Relaxed point defects in Sr2Ti3Ta4O18 (P21/c)

Each is one defect in a periodic cell, named by the atoms that it adds and removes. Nearby atoms may have rearranged, and its site needn't be the most stable one. Unless it was free, the lattice is the bulk crystal's, which may come from another functional.

F in place of one O atom (FO71Sr8Ta16Ti12, charge +1), loosely relaxed in r2SCAN:
108
Lattice="9.8578 0 -0.0324 0 -9.9282 0 -4.4376 0 -13.5047" pbc="T T T"
Ta 0.588 -7.23 -13.518
O 2.37 -6.647 -13.26
O -2.601 -0.778 -13.342
Sr -2.629 -5.95 -13.217
O 2.174 -1.684 -13.195
Ti -0.971 -9.785 -12.908
O 0.979 -9.075 -12.714
Ta 4.031 -7.476 -12.581
F -3.77 -3.32 -12.59
O -4.078 -8.338 -12.51
O 1.087 -4.122 -12.456
O 4.673 -5.832 -11.863
O -0.151 -6.587 -11.838
O -0.177 -1.605 -11.811
O 4.877 -0.826 -11.848
O -1.422 -9.073 -11.212
O 3.768 -3.399 -11.229
O 3.467 -8.281 -10.97
O -1.316 -4.119 -10.938
Ta 5.364 -2.351 -10.903
Ti 0.621 -4.82 -10.761
O -2.543 -6.665 -10.461
Sr 2.135 -0.653 -10.543
O -2.701 -1.721 -10.44
O 2.264 -5.731 -10.336
Ti 4.114 -4.983 -10.227
Ta -0.763 -7.659 -10.132
Ta -0.918 -2.281 -10.147
O 5.922 -4.191 -10.003
O 1.024 -8.24 -9.857
Sr 5.836 -8.846 -9.756
O 0.842 -3.291 -9.798
Ti -2.319 -5.1 -9.535
O -0.359 -5.822 -9.326
O 4.649 -1.624 -9.292
Ta 2.681 -7.396 -9.164
O 4.447 -6.588 -9.159
O -0.259 -0.85 -9.076
O -1.515 -8.31 -8.456
O 3.547 -4.125 -8.536
O 3.265 -9.06 -8.448
O -1.551 -3.353 -8.432
O 7.074 -5.82 -7.867
O 2.345 -1.581 -7.776
Ta 4.017 -2.541 -7.666
O 2.132 -6.568 -7.563
O 7.16 -0.851 -7.598
Ti -0.748 -0.139 -7.386
O 5.953 -8.227 -7.119
Sr 0.804 -4.228 -7.146
O 5.759 -3.256 -7.059
O 0.88 -9.154 -6.934
Ti 2.721 -9.91 -6.788
Ta 7.542 -2.685 -6.803
Ta -2.121 -7.23 -6.746
O 4.538 -0.763 -6.607
O -0.339 -6.644 -6.478
Sr 4.522 -5.87 -6.383
O -0.538 -1.675 -6.42
Ti 6.164 -9.787 -6.182
O 3.269 -3.364 -5.968
O -1.732 -9.073 -5.95
O 3.072 -8.313 -5.75
Ta 1.333 -7.451 -5.779
O -1.63 -4.103 -5.694
O 6.977 -6.572 -5.11
O 6.941 -1.605 -5.087
O 2.158 -0.846 -5.101
O 1.886 -5.808 -5.026
O 5.692 -9.071 -4.483
Ta 2.711 -2.492 -4.367
O 0.983 -3.362 -4.347
O 0.761 -8.31 -4.199
O 5.796 -4.117 -4.215
Ti 7.745 -4.823 -4.041
Sr -0.478 -0.785 -3.869
O 4.591 -6.652 -3.738
O 4.403 -1.72 -3.689
O -0.486 -5.726 -3.529
Ta 6.359 -7.66 -3.399
Ti 1.344 -4.973 -3.35
Ta 6.195 -2.273 -3.419
O 8.143 -8.247 -3.154
O 3.174 -4.197 -3.202
Sr 3.17 -9.083 -3.059
O 7.959 -3.287 -3.075
Ti 4.81 -5.106 -2.786
O 6.761 -5.818 -2.596
O 1.954 -1.617 -2.586
Ta -0.042 -7.471 -2.425
O 1.698 -6.589 -2.358
O 6.865 -0.859 -2.342
O 0.519 -9.131 -1.691
O 5.624 -8.317 -1.722
O 5.587 -3.359 -1.701
O 0.817 -4.148 -1.615
O 4.338 -5.823 -1.09
Ta 1.429 -2.451 -1.014
O 9.519 -1.685 -0.954
O 9.252 -6.632 -0.865
O 4.449 -0.854 -0.826
Ti 6.39 -0.156 -0.653
Sr 8.042 -4.188 -0.501
O 3.239 -8.235 -0.342
O 3.058 -3.249 -0.26
O 8.028 -9.183 -0.199
Ta 4.859 -2.704 -0.018
Ti 0.002 -0.023 -0.009
